Relaxed structures from a DFT study of a free-standing (111) film of 5 cation layers cut from polar orthorhombic (Pca21) Hf0.5Zr0.5O2; polar axis c, Hf and Zr in alternate planes, with 3 H2O taken up on each face and 1 × (H⁺ taken off on the positive face and H⁺ added on the negative face) per 45 Å² cell

They can include metastable forms, forms that only their symmetry keeps from distorting, and reference structures, such as a clean host or a free molecule. Many lattices were held, and may come from another functional. Learned potentials proposed many of the starting structures, and made any amorphous part.

A film (12 H, 10 Hf, 46 O and 10 Zr atoms), relaxed in r2SCAN+rVV10:
78
Lattice="7.1419 0 0 3.5415 6.3552 0 0 0 31.2" pbc="T T F"
H 3.397 5.191 6.982
H 2.334 3.455 7.502
O 3.584 4.404 7.505
H 7.86 3.37 7.596
H 5.629 4.173 7.69
O 8.687 2.898 7.823
O 6.423 4.614 8.029
H 5.247 6.069 8.181
O 1.053 0.165 8.76
O 8.759 5.832 8.991
O 3.724 2.54 9.279
Zr 3.445 4.774 9.564
Zr 1.869 1.776 9.795
O 6.907 2.499 9.826
Hf 7.182 4.633 9.913
Hf 5.251 1.297 9.952
O 3.361 0.277 10.523
O 9.034 3.775 10.634
O 5.154 4.532 10.713
O 6.543 0.049 11.047
O 4.686 2.015 11.84
O 1.618 1.487 11.869
O 7.237 4.631 12.175
Zr 3.469 0.459 12.649
Zr 5.361 3.734 12.683
Hf 8.817 3.383 12.814
Hf 7.177 0.267 12.918
O 3.364 4.5 12.937
O 6.968 2.307 13.437
O 5.427 5.792 13.59
O 5.191 0.172 13.71
O 2.854 2.049 13.994
O 8.205 4.077 14.741
O 5.156 3.458 14.82
O 7.25 0.293 15.168
Zr 7.027 2.478 15.558
Zr 8.919 5.728 15.683
Hf 5.221 5.372 15.755
O 3.364 0.163 15.875
Hf 3.589 2.279 15.865
O 3.375 4.312 16.403
O 5.438 1.455 16.544
O 1.595 2.209 16.652
O 6.443 4.071 16.913
O 4.615 6.073 17.697
O 8.736 5.493 17.799
O 3.664 2.31 18.109
Zr 3.448 4.49 18.547
Zr 1.783 1.39 18.602
Hf 5.235 1.05 18.724
O 6.919 2.17 18.81
Hf 7.154 4.278 18.78
O 6.906 6.32 19.29
O 8.977 3.466 19.464
O 5.188 4.168 19.578
O 10.001 6.095 19.924
O 1.605 1.167 20.721
O 4.584 1.733 20.676
O 7.249 4.36 21.051
Zr 3.388 0.115 21.389
Zr 5.349 3.441 21.554
Hf 8.741 3.045 21.667
O 3.327 4.113 21.717
Hf 10.655 6.341 21.81
O 6.91 2.032 22.256
O 5.354 5.501 22.308
O 8.654 6.248 22.567
O 2.79 1.636 22.953
H 8.518 5.397 23.1
H 3.974 2.399 23.591
O 8.531 3.947 23.605
H 2.266 1.247 23.661
O 4.865 2.869 23.731
H 5.515 2.151 23.817
H 7.767 3.683 24.124
H 4.335 5.134 24.108
O 3.533 5.678 24.121
H 2.805 5.024 24.218

A film (12 H, 10 Hf, 46 O and 10 Zr atoms), relaxed in r2SCAN+rVV10:
78
Lattice="7.1419 0 0 3.5415 6.3552 0 0 0 31.3" pbc="T T F"
H 3.396 5.205 6.987
H 2.334 3.468 7.507
O 3.584 4.417 7.509
H 7.86 3.383 7.602
H 5.63 4.185 7.696
O 8.687 2.912 7.83
O 6.424 4.627 8.035
H 5.248 6.083 8.186
O 1.054 0.179 8.766
O 8.761 5.844 8.997
O 3.725 2.553 9.285
Zr 3.446 4.787 9.569
Zr 1.87 1.789 9.802
O 6.909 2.512 9.831
Hf 7.184 4.646 9.918
Hf 5.253 1.309 9.957
O 3.363 0.29 10.529
O 9.036 3.788 10.641
O 5.155 4.545 10.718
O 6.544 0.062 11.054
O 4.689 2.027 11.845
O 1.619 1.501 11.876
O 7.238 4.644 12.18
Zr 3.47 0.472 12.655
Zr 5.362 3.748 12.687
Hf 8.817 3.397 12.822
Hf 7.176 0.281 12.925
O 3.365 4.514 12.944
O 6.97 2.32 13.445
O 5.428 5.805 13.596
O 5.191 0.185 13.718
O 2.857 2.063 13.997
O 5.161 3.47 14.826
O 8.2 4.093 14.75
O 7.253 0.308 15.174
Zr 7.027 2.492 15.568
Zr 8.922 5.741 15.696
Hf 5.224 5.384 15.756
O 3.363 0.177 15.887
Hf 3.597 2.293 15.867
O 3.378 4.327 16.4
O 5.441 1.465 16.551
O 1.601 2.223 16.65
O 6.434 4.087 16.933
O 4.608 6.086 17.699
O 8.736 5.496 17.809
O 3.668 2.334 18.103
Zr 3.459 4.505 18.546
Zr 1.795 1.398 18.585
Hf 5.235 1.069 18.739
O 6.929 2.18 18.812
Hf 7.137 4.294 18.807
O 6.911 6.341 19.284
O 8.987 3.462 19.486
O 5.174 4.203 19.612
O 9.964 6.103 19.939
O 1.622 1.13 20.703
O 4.534 1.774 20.675
O 7.296 4.438 21.083
Zr 3.393 0.15 21.403
Hf 8.739 3.023 21.592
Zr 5.347 3.448 21.653
Hf 3.551 6.337 21.798
O 3.224 4.209 21.863
O 6.887 2.066 22.036
O 5.349 5.506 22.286
O 8.68 6.338 22.772
O 2.718 1.656 22.915
H 5.126 0.793 23.31
H 3.413 2.134 23.407
H 8.353 4.829 23.602
O 5.129 2.978 23.719
O 8.19 3.856 23.675
H 7.245 3.725 23.872
H 1.363 0.813 23.963
O 0.449 0.479 24.103
H 4.622 3.628 24.219
H 7.078 1.273 24.313

A film (12 H, 10 Hf, 46 O and 10 Zr atoms), relaxed in r2SCAN+rVV10:
78
Lattice="7.1419 0 0 3.5415 6.3552 0 0 0 31" pbc="T T F"
H 4.267 4.04 6.995
O 3.458 4.505 7.25
H 6.635 5.16 7.223
H 2.276 3.44 7.279
H 7.813 3.282 7.443
H 0.816 0.182 7.597
O 8.674 2.816 7.588
O 6.479 4.403 7.796
O 1.005 0.192 8.543
O 8.742 5.829 8.776
O 3.743 2.533 9.047
Zr 3.463 4.759 9.312
Zr 1.885 1.775 9.588
Hf 5.267 1.296 9.743
O 6.909 2.519 9.656
Hf 7.193 4.636 9.706
O 3.357 0.281 10.309
O 9.05 3.768 10.4
O 5.148 4.563 10.491
O 6.523 0.042 10.846
O 4.674 2.027 11.622
O 1.619 1.487 11.657
O 7.246 4.635 11.964
Zr 3.471 0.461 12.439
Zr 5.362 3.739 12.464
Hf 8.82 3.383 12.6
Hf 7.177 0.267 12.702
O 3.365 4.499 12.727
O 6.968 2.309 13.218
O 5.43 5.792 13.374
O 5.191 0.18 13.501
O 2.851 2.048 13.782
O 8.209 4.077 14.525
O 5.158 3.457 14.601
O 7.252 0.293 14.953
Zr 7.029 2.477 15.341
Hf 5.222 5.371 15.539
Zr 8.921 5.728 15.468
O 3.365 0.161 15.661
Hf 3.591 2.278 15.652
O 3.378 4.311 16.189
O 5.44 1.455 16.33
O 1.596 2.209 16.438
O 6.445 4.07 16.697
O 4.618 6.071 17.483
O 8.738 5.492 17.584
O 3.664 2.309 17.896
Zr 3.449 4.489 18.332
Zr 1.783 1.389 18.388
Hf 5.237 1.049 18.51
O 6.92 2.168 18.596
Hf 7.155 4.276 18.565
O 6.908 6.318 19.076
O 8.977 3.465 19.25
O 5.189 4.165 19.364
O 10.003 6.094 19.71
O 1.606 1.166 20.507
O 4.586 1.731 20.463
O 7.25 4.358 20.838
Zr 3.389 0.113 21.176
Zr 5.349 3.439 21.34
Hf 8.741 3.043 21.454
O 3.328 4.111 21.503
Hf 10.656 6.34 21.596
O 6.911 2.03 22.043
O 5.354 5.5 22.094
O 8.655 6.244 22.353
O 2.791 1.634 22.741
H 8.519 5.395 22.887
H 2.267 1.245 23.449
H 3.975 2.397 23.378
O 8.532 3.946 23.394
O 4.866 2.868 23.517
H 5.516 2.151 23.605
H 7.768 3.681 23.914
H 4.336 5.132 23.896
O 3.534 5.675 23.908
H 2.806 5.021 24.005
